Relaxed structures from a DFT study of the gas-phase ligand exchange AlF3 + BH3 → AlHF2 + BH2F

They can include metastable forms and fragments. Learned potentials proposed many of the starting structures.

A free molecule (1 B, 1 F and 2 H atoms, singlet), relaxed in ωB97X-D3(BJ):
4
pbc="F F F"
B 0.011 -0.049 0.008
H 0.097 -0.439 1.14
H 0.17 -0.74 -0.961
F -0.278 1.229 -0.186

An intermediate (1 Al, 1 B, 3 F and 3 H atoms, singlet), relaxed in ωB97X-D3(BJ):
8
pbc="F F F"
Al 0.35 0.753 -0.789
F 0.679 2.283 -0.308
F 1.123 -0.483 0.194
F 0.2 0.343 -2.367
B -0.333 -0.761 0.793
H -0.686 -1.842 0.434
H -0.995 0.136 0.105
H -0.338 -0.43 1.938
